Relaxed structures from a DFT study of the ligand transfer Cl* + Si(CH3)3(NMe2) → NMe2* + SiCl(CH3)3, which hands NMe2 to a top Ni atom (originally bonded to 5 Cl) on NiCl2(10-14)

They can include metastable forms and reference structures, such as a clean host or a free molecule. Learned potentials proposed many of the starting structures, and made any amorphous part.

A slab (C5Cl48H15NNi24Si, net moment 48 μB), relaxed in r2SCAN+rVV10 with the first 18 atoms held:
94
Lattice="12.4831 0 0 -4.6805 11.5724 0 0 0 27.5" pbc="T T F"
Cl 9.55 1.821 6
Cl 6.689 3.749 6
Cl 3.828 5.678 6
Cl 0.968 7.607 6
Cl -1.893 9.536 6
Cl 7.73 11.464 6
Cl 4.924 1.132 6.312
Cl 2.064 3.06 6.312
Cl -0.797 4.989 6.312
Cl 8.825 6.918 6.312
Cl 5.965 8.847 6.312
Cl 3.104 10.775 6.312
Ni 7.295 1.563 6.384
Ni 4.435 3.492 6.384
Ni 1.574 5.42 6.384
Ni -1.287 7.349 6.384
Ni 8.336 9.278 6.384
Ni 5.475 11.207 6.384
Cl 2.518 0.642 8.747
Ni 4.867 1.046 8.717
Cl 7.226 1.454 8.704
Ni 1.998 2.971 8.717
Cl 4.362 3.384 8.7
Ni -0.858 4.9 8.724
Cl 1.502 5.311 8.701
Cl 6.409 6.434 8.75
Ni 8.764 6.823 8.718
Cl -1.36 7.24 8.701
Ni 5.904 8.762 8.718
Cl 8.263 9.169 8.7
Ni 3.046 10.69 8.719
Cl 5.403 11.101 8.704
Cl -0.354 2.575 8.761
Cl 9.278 4.495 8.763
Cl 3.551 8.361 8.755
Cl 0.694 10.287 8.757
Cl 0.127 0.16 11.144
Ni 2.474 0.578 11.134
Cl 4.819 0.976 11.11
Cl 1.963 2.902 11.102
Cl -0.892 4.847 11.116
Ni 6.367 6.365 11.136
Cl 8.714 6.767 11.103
Ni 3.507 8.296 11.142
Cl 5.855 8.691 11.111
Ni 0.653 10.223 11.142
Cl 2.997 10.618 11.112
Ni -0.406 2.509 11.155
Cl 6.86 4.038 11.151
Ni 9.237 4.418 11.156
Cl 4 5.957 11.163
Cl 1.147 7.878 11.176
Cl -1.704 9.803 11.169
Cl 9.76 2.121 11.284
Ni 0.049 0.047 13.448
Cl -0.355 2.419 13.549
Ni 6.793 3.925 13.465
Cl 9.151 4.429 13.538
Ni 3.929 5.844 13.474
Ni 1.083 7.78 13.49
Ni -1.776 9.7 13.483
Cl 2.423 0.476 13.558
Cl 6.287 6.282 13.562
Cl 3.445 8.207 13.565
Cl 0.598 10.138 13.564
Cl 7.406 1.733 13.734
Cl 4.523 3.649 13.829
Cl 5.601 11.352 13.775
Ni 9.733 2.076 13.891
Cl 1.677 5.591 13.901
Cl -1.167 7.518 13.906
Cl 8.454 9.438 13.879
H -1.08 3.838 15.695
H 3.442 11.494 15.741
H 7.609 4.108 15.763
H 11.889 1.416 15.981
N 9.968 2.31 16.046
H 9.802 4.434 16.133
H 6.268 3.02 16.159
C 10.534 3.655 16.329
H 10.577 0.304 16.399
C 10.954 1.313 16.535
C 7.207 3.435 16.526
H 6.735 0.299 16.747
C 7.826 0.329 16.708
Si 8.419 2.075 16.973
H 10.85 3.718 17.375
H 6.986 4.055 17.398
H 3.528 11.244 17.492
H 11.177 1.486 17.593
C 8.793 2.287 18.798
H 9.168 3.282 19.045
H 9.492 1.546 19.188
H 7.852 2.157 19.341

A slab (C5Cl48H15NNi24Si, net moment 48 μB), relaxed in r2SCAN+rVV10 with the first 18 atoms held:
94
Lattice="12.4831 0 0 -4.6805 11.5724 0 0 0 27.5" pbc="T T F"
Cl 9.55 1.821 6
Cl 6.689 3.749 6
Cl 3.828 5.678 6
Cl 0.968 7.607 6
Cl -1.893 9.536 6
Cl 7.73 11.464 6
Cl 4.924 1.132 6.312
Cl 2.064 3.06 6.312
Cl -0.797 4.989 6.312
Cl 8.825 6.918 6.312
Cl 5.965 8.847 6.312
Cl 3.104 10.775 6.312
Ni 7.295 1.563 6.384
Ni 4.435 3.492 6.384
Ni 1.574 5.42 6.384
Ni -1.287 7.349 6.384
Ni 8.336 9.278 6.384
Ni 5.475 11.207 6.384
Cl 2.523 0.641 8.745
Ni 4.869 1.047 8.716
Cl 7.224 1.457 8.703
Ni 1.998 2.971 8.718
Cl 4.359 3.387 8.701
Ni -0.858 4.896 8.725
Cl 1.499 5.313 8.702
Cl 6.416 6.427 8.748
Ni 8.766 6.818 8.719
Cl -1.363 7.24 8.702
Ni 5.908 8.76 8.716
Cl 8.263 9.167 8.7
Ni 3.05 10.691 8.719
Cl 5.403 11.103 8.703
Cl -0.35 2.57 8.763
Cl 9.281 4.489 8.762
Cl 3.558 8.358 8.756
Cl 0.7 10.285 8.755
Cl 0.128 0.161 11.14
Ni 2.475 0.581 11.132
Cl 4.825 0.976 11.108
Cl 1.962 2.9 11.105
Cl -0.892 4.839 11.117
Ni 6.372 6.366 11.135
Cl 8.721 6.755 11.105
Ni 3.514 8.299 11.141
Cl 5.865 8.69 11.106
Ni 0.657 10.225 11.14
Cl 3.003 10.619 11.111
Ni -0.413 2.503 11.161
Cl 6.856 4.037 11.164
Ni 9.238 4.406 11.158
Cl 4.004 5.96 11.174
Cl 1.15 7.883 11.176
Cl -1.703 9.81 11.165
Cl 9.746 2.111 11.282
Ni 0.052 0.052 13.442
Ni 6.806 3.941 13.479
Cl 9.161 4.4 13.543
Ni 3.942 5.863 13.49
Ni 1.085 7.786 13.487
Ni -1.769 9.712 13.479
Cl 2.424 0.487 13.555
Cl -0.386 2.414 13.556
Cl 6.304 6.304 13.555
Cl 3.452 8.219 13.564
Cl 0.597 10.143 13.562
Cl 5.602 11.317 13.733
Cl 7.365 1.733 13.758
Ni 9.699 2.028 13.89
Cl 4.545 3.684 13.897
Cl 1.688 5.602 13.909
Cl -1.17 7.527 13.893
Cl 8.464 9.442 13.875
H -1.251 4.669 15.391
H 7.217 3.501 15.916
H 7.837 5.167 15.903
H 8.944 0.079 16.012
H 11.349 0.565 16.014
N 9.808 2.012 16.075
H -0.562 2.237 16.203
H 7.805 1.37 16.398
C -1.575 4.764 16.427
C 11.149 1.526 16.49
C 7.799 4.24 16.476
C 8.818 1.013 16.56
H -1.896 5.8 16.564
Si 9.519 3.615 16.888
H -0.707 4.601 17.07
H 7.244 4.441 17.396
H 8.971 0.817 17.626
H 11.185 1.376 17.574
C 9.562 3.354 18.743
H 8.747 2.721 19.1
H 10.505 2.942 19.105
H 9.437 4.333 19.215

A slab (C5Cl48H15NNi24Si, net moment 48 μB), relaxed in r2SCAN+rVV10 with the first 18 atoms held:
94
Lattice="12.4831 0 0 -4.6805 11.5724 0 0 0 27.5" pbc="T T F"
Cl 9.55 1.821 6
Cl 6.689 3.749 6
Cl 3.828 5.678 6
Cl 0.968 7.607 6
Cl -1.893 9.536 6
Cl 7.73 11.464 6
Cl 4.924 1.132 6.312
Cl 2.064 3.06 6.312
Cl -0.797 4.989 6.312
Cl 8.825 6.918 6.312
Cl 5.965 8.847 6.312
Cl 3.104 10.775 6.312
Ni 7.295 1.563 6.384
Ni 4.435 3.492 6.384
Ni 1.574 5.42 6.384
Ni -1.287 7.349 6.384
Ni 8.336 9.278 6.384
Ni 5.475 11.207 6.384
Ni 4.868 1.049 8.719
Cl 7.224 1.46 8.703
Cl -0.344 2.569 8.75
Ni 2.007 2.974 8.716
Cl 4.365 3.387 8.703
Ni -0.865 4.898 8.718
Cl 1.498 5.312 8.7
Ni 8.764 6.827 8.725
Cl -1.36 7.24 8.702
Cl 3.553 8.363 8.748
Ni 5.907 8.751 8.718
Cl 8.264 9.169 8.701
Ni 3.047 10.693 8.716
Cl 5.405 11.097 8.701
Cl 2.518 0.643 8.755
Cl 9.268 4.501 8.761
Cl 6.419 6.423 8.762
Cl 0.695 10.29 8.756
Ni 2.476 0.581 11.141
Cl 4.821 0.979 11.111
Ni -0.389 2.506 11.133
Cl 1.96 2.904 11.108
Cl -0.904 4.83 11.104
Cl 4.002 5.966 11.143
Cl 8.727 6.773 11.117
Ni 3.513 8.298 11.132
Cl 5.859 8.69 11.104
Ni 0.653 10.229 11.141
Cl 3.001 10.624 11.109
Cl 0.121 0.158 11.171
Cl 9.747 2.086 11.152
Ni 9.206 4.431 11.157
Ni 6.379 6.341 11.159
Cl 1.149 7.887 11.169
Cl -1.706 9.81 11.175
Cl 6.886 4.042 11.287
Ni 3.93 5.854 13.445
Ni 0.051 0.059 13.484
Ni 9.679 1.986 13.457
Cl 9.236 4.355 13.542
Ni 1.088 7.789 13.482
Ni -1.77 9.714 13.487
Cl 2.421 0.494 13.563
Cl -0.432 2.414 13.553
Cl 6.285 6.342 13.554
Cl 3.446 8.219 13.556
Cl 0.597 10.147 13.562
Cl 4.498 3.65 13.728
Cl 7.44 1.711 13.819
Ni 6.826 3.988 13.907
Cl 1.682 5.604 13.901
Cl -1.163 7.528 13.887
Cl 8.464 9.448 13.91
Cl 5.607 11.368 13.881
H 8.72 6.388 15.267
H 9.683 2.866 15.707
H 4.783 4.962 15.975
H 5.301 2.579 16.068
N 6.73 4.14 16.101
H 6.073 6.163 16.207
C 8.875 6.221 16.332
H 6.949 2.05 16.411
C 5.727 5.168 16.481
H -2.535 6.32 16.514
C 6.221 2.834 16.595
C 9.51 3.163 16.741
Si 8.29 4.561 16.937
H 8.375 7.027 16.874
H 10.474 3.484 17.143
H 9.196 2.279 17.3
H 5.539 5.138 17.559
H 6.004 2.891 17.667
C 7.972 4.697 18.779
H 7.315 5.528 19.04
H 7.563 3.784 19.214
H 8.932 4.883 19.269

A slab (C2Cl47H6NNi24, net moment 48 μB), relaxed in r2SCAN+rVV10 with the first 18 atoms held:
80
Lattice="12.4831 0 0 -4.6805 11.5724 0 0 0 27.5" pbc="T T F"
Cl 9.55 1.821 6
Cl 6.689 3.749 6
Cl 3.828 5.678 6
Cl 0.968 7.607 6
Cl -1.893 9.536 6
Cl 7.73 11.464 6
Cl 4.924 1.132 6.312
Cl 2.064 3.06 6.312
Cl -0.797 4.989 6.312
Cl 8.825 6.918 6.312
Cl 5.965 8.847 6.312
Cl 3.104 10.775 6.312
Ni 7.295 1.563 6.384
Ni 4.435 3.492 6.384
Ni 1.574 5.42 6.384
Ni -1.287 7.349 6.384
Ni 8.336 9.278 6.384
Ni 5.475 11.207 6.384
Ni 4.857 1.037 8.708
Cl 7.22 1.45 8.705
Ni 2.005 2.976 8.724
Cl 4.369 3.381 8.702
Ni -0.844 4.916 8.725
Cl 1.518 5.318 8.697
Ni 8.775 6.847 8.725
Cl -1.348 7.258 8.696
Ni 5.909 8.76 8.723
Cl 8.262 9.187 8.697
Cl 0.686 10.275 8.742
Ni 3.041 10.677 8.707
Cl 5.397 11.104 8.703
Cl 2.499 0.645 8.759
Cl -0.351 2.585 8.794
Cl 9.29 4.52 8.801
Cl 6.43 6.43 8.793
Cl 3.561 8.344 8.757
Cl 4.806 0.962 11.089
Cl 1.988 2.92 11.11
Cl -0.838 4.893 11.106
Cl 8.752 6.845 11.105
Cl 5.861 8.724 11.109
Ni 0.633 10.197 11.124
Cl 2.991 10.601 11.088
Cl 0.092 0.211 11.236
Ni 2.455 0.586 11.152
Ni -0.373 2.56 11.196
Ni 9.296 4.531 11.204
Cl 4.061 5.95 11.234
Ni 6.414 6.4 11.195
Cl 1.162 7.861 11.174
Ni 3.523 8.281 11.15
Cl -1.73 9.812 11.174
Cl 9.74 2.188 11.322
Cl 6.958 4.063 11.319
H 7.017 1.126 12.724
Ni 1.102 7.767 13.494
Ni -1.794 9.72 13.494
Cl 0.577 10.112 13.534
Ni 0.056 0.174 13.562
Cl 2.456 0.521 13.563
Cl -0.322 2.539 13.594
Cl 9.39 4.672 13.595
Ni 4.041 5.903 13.56
Cl 6.375 6.44 13.593
Cl 3.463 8.258 13.562
Ni 9.723 2.281 13.666
Ni 7.05 4.08 13.664
C 7.037 1.174 13.811
Cl 1.774 5.61 13.931
Cl -1.161 7.535 13.895
Cl 8.437 9.534 13.932
Cl 10.292 0.032 14.07
Cl 4.752 3.766 14.068
H 7.478 0.245 14.191
H 6.005 1.239 14.175
N 7.813 2.33 14.232
C 7.842 2.391 15.703
H 8.418 3.258 16.042
H 8.3 1.486 16.125
H 6.826 2.467 16.113
